Relaxed structures: amorphous SiO2/HfO2 with an oxide layer of 75% Sc and 25% Eu

Each slab has the added oxide between SiO2 below and HfO2 above. Learned potentials melted, quenched and relaxed it. DFT then relaxed only its middle, for up to 12 steps.

A slab (Eu2Hf24O108Sc6Si24), relaxed in r2SCAN:
164
Lattice="10.5 0 0 0 10.5 0 0 0 29" pbc="T T F"
O 4.413 2.258 5.336
O 3.94 5.146 5.386
O 2.058 3.404 5.525
O 4.41 7.723 5.641
O 5.436 10.142 5.728
O 2.868 0.084 5.797
O 1.858 6.798 5.796
O 9.622 7.086 5.844
Si 3.628 3.621 5.87
O 0.536 1.276 6.034
O 7.02 7.79 6.002
Si 4.308 0.776 6.085
Si 3.434 6.524 6.122
O 0.703 9.109 6.215
Si 5.616 8.594 6.292
O 10.113 3.799 6.366
Si 0.883 2.815 6.454
O 7.891 5.193 6.475
Si 0.564 7.515 6.472
Si 1.424 10.497 6.534
Si 8.194 6.815 6.596
Si 8.693 3.921 7.139
O 8.135 2.381 7.187
O 3.928 3.719 7.459
O 4.317 1.161 7.677
O 3.536 6.479 7.732
O 5.439 8.671 7.908
O 1.507 2.741 7.971
O 0.491 7.145 8.069
O 1.609 0.13 8.155
O 6.822 0.281 8.205
O 8.406 7.182 8.176
Si 4.563 2.6 8.414
Si 7.302 1.797 8.471
O 6.127 2.892 8.511
O 8.848 4.271 8.7
Si 1.221 1.483 8.958
Si 9.74 7.282 9.115
Si 6.03 9.64 9.059
Si 3.836 6.479 9.298
O 10.176 1.646 9.428
O 5.416 6.643 9.521
O 4.122 2.598 9.937
O 7.803 1.773 10.016
O 10.137 5.965 9.99
O 2.976 7.676 10.007
O 6.969 8.645 10.002
O 4.955 10.221 10.131
Si 8.916 4.945 10.157
O 3.501 5.155 10.175
O 9.71 8.425 10.245
O 1.908 1.542 10.417
O 7.627 5.863 10.497
Si 6.582 7.113 10.515
Si 9.246 2.098 10.704
O 9.248 3.704 11.137
Si 3.161 2.224 11.16
Si 2.672 7.816 11.593
Si 4.61 10.221 11.734
Si 3.539 5.02 11.81
Si 10.062 8.06 11.827
O 2.852 3.554 12.042
O 6.106 7.31 12.035
O 1.194 8.335 11.971
O 3.818 1.096 12.096
O 9.4 1.299 12.055
O 3.62 9.001 12.152
O 2.776 6.371 12.319
O 9.546 6.692 12.427
O 4.955 5.07 12.596
O 5.922 10.213 12.649
O 9.613 9.302 12.731
Sc 8.017 0.018 12.752
Si 5.8 6.316 13.32
Sc 9.122 5.432 13.939
O 7.159 5.798 13.977
Eu 0.896 9.761 14.098
O 7.346 1.309 14.15
O 0.678 5.025 14.159
O 7.619 9.124 14.33
O 4.902 7.17 14.36
O 1.557 1.205 14.703
Hf 5.984 10.175 14.847
O 2.015 8.222 15.171
Eu 0.804 3.204 15.301
O 4.032 9.995 15.329
O 9.528 6.79 15.388
O 9.084 3.653 15.477
Sc 1.068 6.438 15.47
Hf 7.539 2.375 15.797
O 9.832 9.555 15.768
O 6.218 3.807 15.924
Hf 3.931 7.862 15.966
Hf 8.275 8.204 15.966
O 2.857 6.102 16.215
Sc 2.886 1.104 16.275
O 6.163 8.689 16.348
O 6.349 0.802 16.426
O 2.743 3.152 16.442
O 0.744 4.985 17.165
O 8.643 1.42 17.337
O 4.873 6.39 17.402
O 1.124 0.971 17.492
Hf 6.244 4.94 17.484
O 7.891 6.289 17.468
Sc 9.891 10.379 17.568
O 4.207 1.015 17.77
Hf 2.943 4.792 17.753
O 3.905 8.708 17.913
Sc 5.593 10.039 17.919
O 8.648 8.781 17.966
Hf 9.489 4.894 18.097
O 7.69 3.756 18.302
O 4.774 3.905 18.363
O 2.457 3.316 19.133
O 9.979 3.267 19.147
Hf 8.185 2.041 19.209
Hf 4.554 7.316 19.205
Hf 1.077 1.928 19.277
Hf 4.263 2.192 19.28
Hf 7.827 7.431 19.255
O 6.206 8.65 19.328
O 6.284 1.179 19.514
O 3.012 6.027 19.463
O 9.758 0.717 19.643
O 6.276 6.072 19.639
O 9.488 6.119 19.604
O 2.726 0.869 19.819
O 1.002 2.03 21.333
O 4.503 2.028 21.33
O 8.003 2.028 21.331
O 1.002 7.281 21.34
O 4.501 7.279 21.335
O 8.007 7.277 21.338
O 1.004 4.755 21.532
O 4.503 4.754 21.531
O 8.006 4.752 21.53
O 1.004 10.003 21.53
O 4.505 10.002 21.527
O 8.008 10.001 21.53
Hf 2.755 0.617 21.815
Hf 6.257 0.615 21.815
Hf 9.756 0.617 21.817
Hf 2.754 5.869 21.823
Hf 6.255 5.866 21.821
Hf 9.755 5.869 21.824
Hf 1.003 3.281 22.919
Hf 4.504 3.279 22.916
Hf 8.005 3.279 22.916
Hf 1.004 8.533 22.923
Hf 4.505 8.531 22.919
Hf 8.007 8.531 22.921
O 2.756 1.986 23.286
O 6.254 1.986 23.284
O 9.752 1.985 23.289
O 2.753 4.427 23.346
O 6.254 4.427 23.344
O 9.754 4.426 23.346
O 2.76 7.237 23.295
O 6.252 7.238 23.29
O 9.752 7.236 23.299
O 2.754 9.679 23.343
O 6.256 9.679 23.342
O 9.757 9.678 23.346

A slab (Eu2Hf24O108Sc6Si24), relaxed in r2SCAN:
164
Lattice="10.5 0 0 0 10.5 0 0 0 29" pbc="T T F"
O 0.461 9.756 5.401
O 0.655 1.933 5.506
O 9.621 7.134 5.596
O 3.019 0.403 5.833
O 9.746 4.379 5.9
Si 1.363 0.512 6.01
Si 9.87 8.713 6.094
O 8.379 9.39 6.084
Si 10.28 2.947 6.491
Si 9.252 5.818 6.543
O 5.738 10.232 6.513
O 7.651 5.815 6.949
Si 4.124 10.233 6.891
O 8.962 2.128 7.029
O 4.944 6.432 7.027
O 3.642 8.702 6.951
Si 7.14 9.61 7.141
O 2.16 6.698 7.49
O 0.056 8.493 7.547
O 1.25 0.537 7.626
Si 6.43 6.566 7.742
Si 3.674 7.267 7.662
O 0.745 3.134 7.806
O 6.796 8.162 7.805
O 10.139 5.967 7.9
Si 0.728 7.141 8.142
O 7.773 0.113 8.255
O 4.055 0.388 8.384
Si 8.644 1.46 8.481
Si 0.999 1.764 8.663
O 10.054 1.363 9.32
O 6.143 5.999 9.263
O 3.961 7.389 9.257
O 7.634 2.351 9.418
O 2.325 2.055 9.53
Si 3.765 1.267 9.7
O 1.056 7.405 9.692
O 4.962 2.356 9.799
Si 5.038 6.68 10.239
Si 6.439 2.402 10.51
O 3.587 0.409 11.056
O 9.809 6.144 11.095
O 4.437 5.439 11.153
Si 0.625 7.086 11.212
O 5.705 7.795 11.177
O 6.541 3.832 11.316
O 6.391 1.12 11.54
O 0.174 8.46 11.956
O 1.713 6.243 12.07
O 7.631 9.346 12.089
Eu 2.322 3.997 12.206
Si 5.331 4.478 12.186
O 1.76 1.937 12.287
Si 2.773 0.731 12.447
Si 6.77 7.998 12.397
Si 7.517 0.41 12.541
O 8.591 1.634 12.472
Si 9.08 5.855 12.518
O 7.681 6.672 12.458
O 4.41 3.248 12.643
O 8.947 4.256 12.56
O 2.021 9.876 12.949
Si 0.519 9.298 13.299
Si 8.652 2.95 13.466
O 5.511 5.446 13.507
O 3.779 0.823 13.734
O 9.941 6.392 13.77
O 5.849 8.005 13.751
O 9.95 10.364 13.77
O 6.847 0.315 14.016
O 7.155 3.157 14.13
Sc 5.431 1.865 14.212
O 2.299 4.421 14.309
Sc 1.569 6.383 14.3
Si 4.946 6.787 14.374
O 3.449 7.372 14.372
O 9.799 2.776 14.557
O 0.911 8.436 14.635
Eu 3.039 9.665 15.202
Sc 10.098 1.055 15.39
O 7.871 8.735 15.416
O 4.858 3.179 15.564
Sc 6.595 4.597 15.559
Sc 9.407 7.375 15.585
Si 7.038 10.097 15.73
O 5.357 0.153 15.847
O 5.231 6.175 15.847
O 1.574 0.857 15.881
Sc 2.952 3.31 15.901
O 8.188 5.781 15.96
O 8.172 0.772 16.076
O 0.908 6.261 16.091
O 3.011 4.603 17.455
O 3.144 9.896 17.533
O 6.532 4.565 17.594
O 9.712 7.391 17.648
O 6.791 9.831 17.567
O 3.208 1.975 17.658
O 10.145 1.993 17.698
O 10.164 10.031 17.675
O 3.153 7.145 17.779
O 6.607 1.838 17.915
O 10.089 4.821 17.898
O 6.565 7.09 17.925
Hf 1.397 0.642 17.999
Hf 4.943 0.625 17.955
Hf 1.352 5.879 17.962
Hf 4.848 5.979 17.996
Hf 8.428 0.68 18.134
Hf 8.292 5.849 18.056
Hf 3.137 8.542 19.226
Hf 10.099 8.576 19.228
Hf 3.114 3.28 19.264
Hf 6.546 3.285 19.275
Hf 10.112 3.341 19.257
Hf 6.674 8.524 19.271
O 4.918 9.679 19.349
O 4.791 4.464 19.387
O 1.424 9.661 19.417
O 1.436 4.393 19.464
O 8.256 4.383 19.483
O 8.38 9.693 19.529
O 1.262 7.167 19.599
O 1.405 1.882 19.656
O 4.799 1.895 19.701
O 8.422 1.933 19.734
O 4.817 7.175 19.719
O 8.367 7.156 19.748
O 3.1 3.062 21.362
O 6.602 3.063 21.362
O 10.103 3.061 21.364
O 3.103 8.312 21.36
O 6.606 8.314 21.359
O 10.105 8.314 21.358
O 3.102 0.535 21.555
O 6.604 0.537 21.556
O 10.102 0.534 21.558
O 3.103 5.786 21.557
O 6.601 5.785 21.557
O 10.1 5.786 21.559
Hf 1.352 1.649 21.846
Hf 4.853 1.65 21.844
Hf 8.354 1.651 21.847
Hf 1.352 6.899 21.842
Hf 4.852 6.901 21.843
Hf 8.35 6.899 21.845
Hf 3.102 4.313 22.947
Hf 6.6 4.313 22.947
Hf 10.101 4.313 22.948
Hf 3.102 9.563 22.944
Hf 6.603 9.564 22.944
Hf 10.102 9.561 22.945
O 1.352 3.018 23.319
O 4.851 3.017 23.317
O 8.353 3.019 23.319
O 1.352 8.268 23.313
O 4.854 8.269 23.314
O 8.352 8.268 23.315
O 1.353 0.209 23.372
O 4.852 0.209 23.369
O 8.352 0.21 23.373
O 1.352 5.459 23.37
O 4.852 5.459 23.371
O 8.348 5.459 23.373

A slab (Eu2Hf24O108Sc6Si24), relaxed in r2SCAN:
164
Lattice="10.5 0 0 0 10.5 0 0 0 29" pbc="T T F"
O 3.448 8.718 5.261
O 0.634 7.739 5.416
O 6.03 9.548 5.391
O 8.596 8.468 5.75
O 4.009 0.845 5.858
O 7.993 0.663 6.023
Si 2.166 7.961 5.987
Si 4.506 9.771 5.973
O 9.42 3.087 6.141
O 9.349 5.873 6.233
O 2.666 6.396 6.213
Si 7.485 9.611 6.164
O 3.148 3.468 6.325
Si 9.773 7.464 6.306
O 10.472 0.589 6.407
Si 9.185 1.55 6.701
Si 3.411 1.947 6.92
Si 9.834 4.478 6.947
Si 2.521 4.906 6.921
O 0.948 4.583 7.095
O 1.863 9.152 7.102
Si 1.078 0.036 7.463
O 2.069 1.305 7.579
O 4.611 9.432 7.57
O 7.209 9.273 7.727
O 10.144 7.732 7.883
O 4.399 2.02 8.218
O 8.902 1.745 8.301
O 3.348 5.159 8.279
O 9.188 4.302 8.435
Si 5.838 8.989 8.525
O 0.243 10.16 8.803
O 5.655 7.423 8.913
Si 8.752 2.998 9.306
Si 0.026 7.08 9.394
O 1.127 5.864 9.472
Si 3.792 2.436 9.738
Si 2.628 5.287 9.703
O 7.24 3.31 9.767
O 5.82 9.829 9.93
O 2.85 1.2 10.13
O 2.82 3.728 10.142
O 9.265 6.697 10.341
Si 5.121 6.762 10.327
O 0.708 8.251 10.28
Si 0.168 9.764 10.343
O 3.53 6.393 10.467
O 9.515 2.451 10.659
O 5.005 2.504 10.792
O 9.184 10.24 10.764
O 5.886 5.442 10.853
Si 6.543 2.754 11.124
O 3.592 9.498 11.266
Si 2.687 0.311 11.443
Si 5.22 9.397 11.399
Si 8.896 1.152 11.495
O 7.296 1.388 11.53
O 5.458 7.801 11.511
O 1.104 10.432 11.505
Si 9.331 6.783 12.008
O 6.797 3.723 12.432
Si 6.536 5.346 12.352
O 7.904 6.132 12.456
O 10.455 5.806 12.646
O 9.499 8.242 12.667
O 3.117 1.096 12.778
O 5.725 10.044 12.754
O 9.422 1.085 13.024
O 5.569 5.837 13.576
O 2.275 9.436 14.094
Eu 10.436 9.621 14.059
Si 2.73 0.491 14.245
Sc 8.625 2.26 14.446
Eu 2.878 6.984 14.53
Sc 10.382 5.626 14.589
O 1.464 1.381 14.727
Sc 5.775 9.984 14.689
O 9.954 3.673 14.963
O 1.796 4.921 14.962
O 0.778 7.456 14.955
O 6.796 1.673 15.051
Si 5.961 6.426 15.098
O 5.073 7.872 15.222
O 4 0.599 15.251
O 7.534 6.675 15.259
O 7.571 9.664 15.395
Hf 1.321 3.116 15.789
O 9.241 1.216 16.021
O 5.262 5.383 16.117
O 10.21 9.344 16.311
Sc 8.202 8.133 16.505
O 3.258 2.982 16.689
O 2.799 7.32 16.681
Hf 7.305 0.939 16.791
O 9.747 6.599 16.887
Hf 0.881 7.833 17.041
O 5.639 10.293 17.154
Hf 4.033 1.121 17.301
O 1.221 1.557 17.41
O 0.558 3.904 17.511
Sc 4.504 8.136 17.525
Sc 4.522 4.299 17.637
O 5.743 2.465 17.72
O 6.598 7.743 17.729
O 3.196 9.806 17.657
Hf 10.098 0.433 17.767
O 8.284 9.899 17.956
O 8.445 1.9 18.363
Hf 9.956 5.23 18.406
O 4.545 6.25 18.547
O 0.634 9.267 18.559
O 8.017 4.844 18.746
O 1.018 6.549 18.735
Hf 1.569 2.776 19.134
O 2.953 4.273 19.124
O 3.173 1.378 19.196
Hf 6.678 6.312 19.304
Hf 6.937 2.704 19.381
Hf 7.064 9.303 19.424
Hf 2.232 10.023 19.434
Hf 2.781 6.245 19.634
O 8.19 7.692 19.706
O 2.995 8.189 19.668
O 6.213 0.86 19.846
O 0.507 1.004 19.81
O 5.76 4.385 19.829
O 5.579 8.069 19.948
O 0.273 4.234 19.952
O 1.656 2.693 21.484
O 6.905 2.683 21.485
O 1.658 6.181 21.479
O 6.907 6.185 21.482
O 1.658 9.684 21.483
O 6.908 9.679 21.485
O 4.38 2.682 21.678
O 9.628 2.687 21.676
O 4.382 6.182 21.675
O 9.631 6.185 21.672
O 4.382 9.681 21.675
O 9.633 9.688 21.678
Hf 0.246 0.938 21.968
Hf 5.497 0.932 21.969
Hf 0.249 4.436 21.966
Hf 5.497 4.434 21.968
Hf 0.249 7.933 21.963
Hf 5.5 7.932 21.968
Hf 2.912 2.684 23.067
Hf 8.162 2.684 23.068
Hf 2.913 6.181 23.064
Hf 8.165 6.183 23.066
Hf 2.913 9.681 23.066
Hf 8.163 9.682 23.067
O 1.619 0.939 23.438
O 6.869 0.933 23.438
O 1.62 4.439 23.441
O 6.872 4.436 23.438
O 1.621 7.933 23.435
O 6.872 7.934 23.442
O 4.059 0.93 23.491
O 9.31 0.935 23.494
O 4.062 4.432 23.492
O 9.313 4.434 23.491
O 4.062 7.931 23.492
O 9.313 7.932 23.488

A slab (Eu2Hf24O108Sc6Si24), relaxed in r2SCAN:
164
Lattice="10.5 0 0 0 10.5 0 0 0 29" pbc="T T F"
O 0.962 0.732 5.434
O 6.463 9.793 5.38
O 8.982 10.395 5.441
O 8.366 7.775 5.618
O 3.79 0.089 5.662
O 9.45 2.54 5.682
O 7.145 3.904 5.761
Si 9.97 1.032 6.041
O 9.337 5.275 5.991
Si 7.912 9.303 5.959
O 4.889 5.607 6.064
O 4.597 8.189 6.109
Si 5.062 9.721 6.218
Si 2.286 0.317 6.298
O 4.737 3.018 6.304
Si 8.681 3.822 6.329
Si 5.747 4.28 6.496
Si 9.066 6.73 6.673
Si 4.341 6.861 6.969
O 0.046 7.358 7.003
O 1.889 9.407 7.009
O 2.49 1.681 7.171
O 2.732 6.909 7.315
Si 3.699 2.698 7.494
Si 1.471 7.931 7.567
O 7.829 9.237 7.593
O 9.979 0.842 7.657
O 5.452 10.163 7.757
O 8.748 3.639 7.949
O 8.011 6.479 7.933
O 3.157 4.156 8.034
O 6.177 4.528 8.047
O 5.326 6.929 8.279
Si 6.807 9.943 8.647
O 4.516 2.015 8.713
O 0.675 4.201 8.673
Si 6.609 5.971 8.653
O 7.774 0.692 9.119
Si 9.41 0.787 9.164
Si 9.741 3.661 9.211
O 1.286 8.127 9.171
Si 2.125 4.094 9.314
O 9.806 2.187 9.871
O 10.175 10.092 9.944
O 2.309 2.585 9.957
O 6.476 9.222 10.077
Si 3.906 2.281 10.181
O 6.788 5.702 10.223
O 9.182 4.65 10.356
Si 0.852 9.069 10.402
O 2.362 5.128 10.543
O 4.219 0.919 10.921
O 4.394 3.612 10.958
O 2.166 9.818 11.011
Si 7.762 4.763 11.125
O 7.253 3.27 11.512
O 0.295 8.162 11.62
Si 3.408 4.688 11.748
Si 6.339 9.556 11.682
Si 3.428 10.374 11.837
O 6.899 0.553 11.983
O 4.659 9.274 12.024
O 4.307 5.921 12.199
O 7.961 5.699 12.42
Si 6.798 2.092 12.568
O 6.839 8.412 12.7
O 5.319 2.322 13.069
O 2.677 4.01 13.07
Sc 5.113 7.411 13.082
O 3.072 0.553 13.244
Si 10.496 8.602 13.165
O 9.514 9.881 13.235
O 0.316 1.562 13.675
Si 8.82 6.017 13.749
O 7.815 2.209 13.863
O 9.681 7.366 13.858
O 1.384 8.855 14.002
O 9.647 4.699 14.126
Sc 4.003 2.896 14.333
Sc 0.719 3.337 14.268
Hf 9.094 0.757 14.574
Hf 1.779 0.415 14.755
O 7.63 6.2 14.899
O 4.403 7.456 14.861
O 2.233 2.345 15.25
O 7.766 10.031 15.475
O 5.423 3.378 15.618
Eu 7.671 3.972 15.551
Sc 2.593 7.904 15.58
Sc 7.565 8.16 15.716
O 9.742 2.709 15.842
O 0.037 10.469 15.852
O 2.968 9.876 15.953
O 1.063 6.679 16.263
O 6.284 8.058 17.271
O 6.59 4.987 17.401
O 8.884 8.155 17.364
Eu 4.781 10.076 17.393
O 6.183 1.309 17.468
O 3.641 1.552 17.54
O 3.608 7.845 17.527
Sc 5.118 3.041 17.617
O 9.298 4.775 17.588
O 3.888 4.862 17.61
O 8.766 1.224 17.702
Hf 9.971 10.035 17.724
Hf 10.119 2.769 17.839
Hf 10.361 6.649 17.756
Hf 5.147 6.429 17.901
O 0.784 8.617 18.284
O 0.706 0.969 18.406
O 1.422 3.35 18.497
Hf 7.333 1.227 19.09
Hf 2.514 1.475 19.069
Hf 2.652 4.757 19.147
Hf 7.75 4.806 19.1
O 1.321 6.279 19.071
Hf 2.474 8.101 19.146
Hf 7.545 8.27 19.126
O 6.546 3.13 19.217
O 6.358 9.898 19.237
O 6.462 6.529 19.412
O 3.326 10.011 19.398
O 8.933 9.883 19.544
O 9.073 3.086 19.571
O 3.834 6.515 19.636
O 9.008 6.584 19.552
O 3.732 3.057 19.669
O 2.549 1.276 21.239
O 7.802 1.282 21.225
O 2.55 4.766 21.246
O 7.802 4.778 21.226
O 2.552 8.264 21.239
O 7.805 8.276 21.223
O 5.073 1.278 21.423
O 10.327 1.278 21.435
O 5.075 4.776 21.429
O 10.328 4.776 21.438
O 5.076 8.274 21.419
O 10.331 8.279 21.43
Hf 3.955 3.026 21.725
Hf 9.212 3.028 21.717
Hf 3.958 6.524 21.724
Hf 9.213 6.528 21.713
Hf 3.959 10.024 21.716
Hf 9.214 10.028 21.714
Hf 1.295 1.274 22.826
Hf 6.543 1.279 22.808
Hf 1.293 4.773 22.83
Hf 6.547 4.779 22.81
Hf 1.295 8.274 22.824
Hf 6.546 8.278 22.805
O 2.586 3.019 23.203
O 5.394 3.028 23.244
O 7.834 3.032 23.182
O 2.585 6.523 23.198
O 5.395 6.531 23.244
O 7.834 6.532 23.177
O 2.586 10.02 23.187
O 5.395 10.028 23.238
O 7.834 10.029 23.175
O 0.143 3.026 23.254
O 0.142 6.528 23.25
O 0.144 10.026 23.252

A slab (Eu2Hf24O108Sc6Si24), relaxed in r2SCAN:
164
Lattice="10.5 0 0 0 10.5 0 0 0 29" pbc="T T F"
O 3.967 4.629 5.199
O 3.258 1.998 5.434
O 1.226 3.705 5.49
O 4.621 7.228 5.532
Si 2.859 3.557 5.794
O 6.643 5.344 5.862
Si 5.016 5.669 5.946
O 9.304 4.615 6.242
O 6.356 9.007 6.196
O 9.648 1.973 6.262
O 8.404 7.239 6.3
O 3.869 9.921 6.251
O 8.76 9.915 6.423
Si 10.417 3.417 6.473
Si 4.815 8.59 6.466
Si 8.084 5.656 6.627
Si 3.644 0.997 6.681
Si 7.81 8.662 6.828
Si 8.967 0.831 7.211
O 5.014 1.647 7.269
O 2.965 3.715 7.405
O 4.716 5.544 7.524
O 2.458 1.23 7.823
O 7.546 1.38 7.769
O 0.539 3.223 7.991
O 4.599 8.04 7.995
O 2.336 6.853 8.179
O 8.011 5.58 8.255
Si 6.07 1.26 8.416
Si 2.073 2.758 8.357
Si 3.93 6.607 8.421
O 9.85 0.458 8.505
O 7.625 8.585 8.461
O 5.637 10.237 8.785
O 10.43 6.488 8.979
O 0.984 8.976 9.071
Si 1.215 7.399 9.212
Si 9.047 5.801 9.487
Si 6.678 9.3 9.563
O 5.978 2.219 9.69
Si 0.268 10.283 9.674
O 2.479 3.111 9.856
O 4.034 6.222 10.007
O 1.447 0.642 10.384
O 9.358 4.48 10.357
O 6.074 8.156 10.538
O 8.27 6.704 10.576
O 7.479 10.277 10.583
O 1.639 7.085 10.741
O 9.893 9.789 10.933
Si 5.95 2.6 11.259
Si 2.983 6.344 11.264
Si 2.938 3.344 11.389
O 4.551 3.362 11.523
Si 7.15 7.404 11.473
O 7.202 3.555 11.586
O 3.719 0.063 11.813
Si 8.791 3.906 11.776
O 2.55 4.868 11.814
Si 8.552 9.986 11.779
Si 2.141 0.557 11.878
O 5.959 1.313 12.235
O 9.687 2.684 12.249
O 2.27 2.166 12.293
O 8.2 8.43 12.326
O 3.45 7.324 12.45
O 6.542 6.594 12.683
Si 4.887 0.301 12.92
O 1.433 10.012 12.864
O 8.514 0.356 13.09
O 8.814 4.959 13.069
O 5.687 9.436 13.373
Sc 8.945 6.839 13.588
Sc 5 7.513 13.713
Sc 1.838 8.305 13.929
Sc 9.262 2.275 14.146
O 4.41 0.902 14.345
O 0.301 6.958 14.337
O 7.392 2.378 14.679
O 3.242 7.26 14.949
Eu 7.27 0.103 15.005
O 5.488 6.103 15.018
Eu 7.014 4.471 15.27
O 9.54 0.816 15.431
O 8.348 6.398 15.465
O 2.021 9.616 15.491
O 8.571 8.937 15.932
O 9.412 3.893 15.966
Sc 0.128 5.511 15.956
Hf 3.817 5.7 16.017
Sc 3.682 0.315 16.064
O 2.014 4.625 16.054
O 1.996 1.646 16.218
O 4.987 4 16.308
O 5.538 9.674 16.33
Hf 0.615 0.211 16.363
Si 8.456 7.541 16.669
O 9.841 6.928 17.397
Hf 1.917 3.14 17.566
O 7.252 4.643 17.639
O 4.117 6.874 17.613
O 4.05 1.854 17.677
O 7.161 7.454 17.705
O 0.025 2.011 17.792
O 7.211 2.124 17.834
Hf 8.969 3.453 18.026
Hf 5.22 8.644 17.962
Hf 5.491 3.389 18.12
O 0.438 4.571 18.107
O 3.519 9.726 18.107
O 0.741 9.946 18.165
O 3.335 4.307 18.459
O 8.79 10.201 19.215
Hf 3.841 0.763 19.322
Hf 7.225 6.066 19.3
Hf 10.469 6.238 19.304
O 5.709 10.095 19.277
Hf 10.489 0.732 19.377
Hf 7.271 0.837 19.407
Hf 3.785 5.999 19.413
O 5.561 4.865 19.524
O 8.897 4.871 19.492
O 2.006 1.812 19.644
O 1.907 6.855 19.739
O 8.929 2.208 19.838
O 5.404 7.373 19.799
O 5.406 2.1 19.859
O 8.887 7.32 19.895
O 0.178 0.887 21.468
O 3.683 0.887 21.472
O 7.18 0.889 21.471
O 0.181 6.136 21.468
O 3.682 6.137 21.471
O 7.176 6.138 21.473
O 0.182 3.412 21.663
O 3.684 3.414 21.663
O 7.177 3.415 21.665
O 0.18 8.664 21.663
O 3.683 8.664 21.664
O 7.179 8.666 21.662
Hf 1.931 7.55 21.949
Hf 1.933 2.298 21.951
Hf 5.43 2.297 21.955
Hf 8.929 2.298 21.952
Hf 5.431 7.547 21.953
Hf 8.93 7.549 21.952
Hf 0.182 4.884 23.051
Hf 3.682 4.884 23.054
Hf 7.18 4.883 23.056
Hf 0.182 10.137 23.052
Hf 3.683 10.133 23.055
Hf 7.181 10.134 23.055
O 1.927 0.929 23.425
O 5.434 0.928 23.431
O 8.933 0.928 23.427
O 1.928 6.178 23.421
O 5.431 6.177 23.429
O 8.932 6.175 23.422
O 1.934 3.736 23.478
O 5.429 3.733 23.486
O 8.93 3.734 23.478
O 1.933 8.988 23.476
O 5.432 8.985 23.482
O 8.93 8.986 23.478

A slab (Eu2Hf24O108Sc6Si24), relaxed in r2SCAN:
164
Lattice="10.5 0 0 0 10.5 0 0 0 29" pbc="T T F"
O 2.502 4.258 5.129
O 5.231 5.897 5.351
O 10.445 3.09 5.548
Si 3.899 4.96 5.779
O 7.493 2.953 5.973
O 7.966 6.501 6.008
Si 1.437 3.488 6.142
O 4.702 3.563 6.106
Si 9.06 3.06 6.488
Si 6.396 6.218 6.495
O 0.376 6.528 6.521
O 2.119 2.193 6.806
O 3.147 6.063 6.752
Si 6.14 3.351 6.856
Si 9.309 6.097 6.891
O 9.16 4.525 7.133
O 6.425 4.864 7.433
Si 1.668 5.991 7.442
O 5.918 7.503 7.351
O 9.197 1.808 7.521
O 1.319 4.409 7.502
O 5.834 2.175 7.925
O 5.696 10.062 8.09
O 3.481 0.656 8.171
O 9.209 6.753 8.339
Si 2.323 1.757 8.359
Si 6.169 8.598 8.511
Si 5.029 0.92 8.59
O 7.749 8.847 8.702
O 0.892 1.212 8.88
O 1.892 6.64 8.921
Si 9.854 1.72 9.004
Si 8.904 7.944 9.383
O 2.944 2.708 9.532
O 9.958 3.22 9.613
O 10.112 8.94 9.75
O 5.388 8.082 9.861
O 9.226 0.778 10.138
O 5.066 1.279 10.176
Si 1.84 6.338 10.51
O 1.506 4.754 10.594
Si 3.875 2.203 10.777
O 8.52 7.275 10.813
Si 0.117 3.954 10.868
Si 10.096 10.1 10.914
O 3.309 6.763 11.069
O 1.179 10.4 11.129
Si 4.413 7.976 11.152
O 3.595 9.354 11.31
O 9.517 4.976 11.427
O 0.653 7.033 11.391
O 4.409 3.524 11.527
Si 9.608 6.561 11.798
O 3.122 1.354 11.926
Si 2.513 10.339 12.002
O 0.521 2.926 12.076
O 9.506 9.917 12.387
O 5.282 7.753 12.523
Si 4.104 4.016 13.017
O 2.523 4.297 13.345
O 5.061 5.278 13.268
O 9.261 6.707 13.335
Si 1.111 3.448 13.492
O 2.218 9.944 13.539
Si 5.342 6.773 13.819
O 4.556 2.967 14.181
Eu 10.278 0.119 14.319
O 0.03 4.371 14.316
O 1.222 2.182 14.507
O 6.739 6.828 14.655
Sc 8.662 5.56 14.799
O 4.086 7.084 14.826
O 7.229 3.369 14.947
Si 5.686 3.321 15.338
Eu 2.899 8.973 15.383
O 8.158 10.07 15.432
O 0.567 9.016 15.557
O 9.503 1.684 15.921
Sc 3.236 5.621 16.048
Sc 7.263 8.409 15.961
Sc 7.561 1.385 16.147
Hf 0.167 3.233 16.095
O 9.207 7.166 16.066
O 5.464 1.935 16.229
O 5.069 4.544 16.228
O 1.612 6.897 16.225
Si 0.194 7.707 16.431
O 5.515 9.336 16.393
O 2.313 0.34 16.531
O 2.143 3.927 16.488
O 9.219 4.509 16.515
Sc 3.433 2.003 16.628
O 3.574 5.818 18.047
O 0.094 8.303 18.017
O 7.368 0.563 18.068
O 0.346 3.095 18.18
O 7.286 3.252 18.179
O 7.202 5.815 18.179
O 7.381 8.529 18.152
O 3.619 8.62 18.171
O 3.928 0.643 18.257
O 3.699 3.198 18.331
Hf 5.509 9.81 18.345
O 0.234 0.355 18.404
Sc 5.512 4.615 18.414
O 0.249 5.63 18.41
Hf 8.854 4.68 18.505
Hf 2.112 10.059 18.52
Hf 1.962 4.557 18.651
Hf 8.999 9.883 18.662
Hf 7.262 2.018 19.747
Hf 3.698 7.244 19.688
Hf 7.155 7.173 19.716
Hf 0.248 1.917 19.809
Hf 0.243 7.144 19.793
O 5.651 0.807 19.945
Hf 3.954 1.949 19.86
O 5.387 6.122 19.872
O 2.107 0.929 19.968
O 8.95 0.853 20.047
O 2.042 6.111 20.046
O 8.921 6.162 19.993
O 5.492 8.626 20.073
O 1.89 8.665 20.128
O 5.536 3.367 20.203
O 9.041 3.39 20.168
O 9.062 8.662 20.211
O 1.912 3.397 20.265
O 0.24 2.262 21.859
O 3.738 2.262 21.86
O 7.24 2.264 21.858
O 0.241 7.513 21.861
O 3.739 7.513 21.862
O 7.243 7.513 21.861
O 0.246 4.789 22.056
O 3.744 4.789 22.055
O 7.245 4.791 22.053
O 0.244 10.038 22.055
O 3.744 10.038 22.055
O 7.244 10.039 22.053
Hf 1.994 3.674 22.345
Hf 5.495 3.675 22.343
Hf 8.995 3.676 22.343
Hf 1.993 8.925 22.347
Hf 5.494 8.926 22.345
Hf 8.993 8.925 22.346
Hf 0.244 1.011 23.443
Hf 3.745 1.011 23.444
Hf 7.245 1.012 23.442
Hf 0.246 6.261 23.446
Hf 3.746 6.259 23.446
Hf 7.246 6.26 23.445
O 1.99 2.304 23.818
O 5.492 2.305 23.814
O 8.991 2.305 23.815
O 1.991 7.554 23.821
O 5.492 7.555 23.817
O 8.994 7.555 23.819
O 1.997 5.112 23.87
O 5.497 5.114 23.869
O 8.995 5.114 23.869
O 1.995 10.363 23.869
O 5.496 10.364 23.868
O 8.994 10.364 23.869
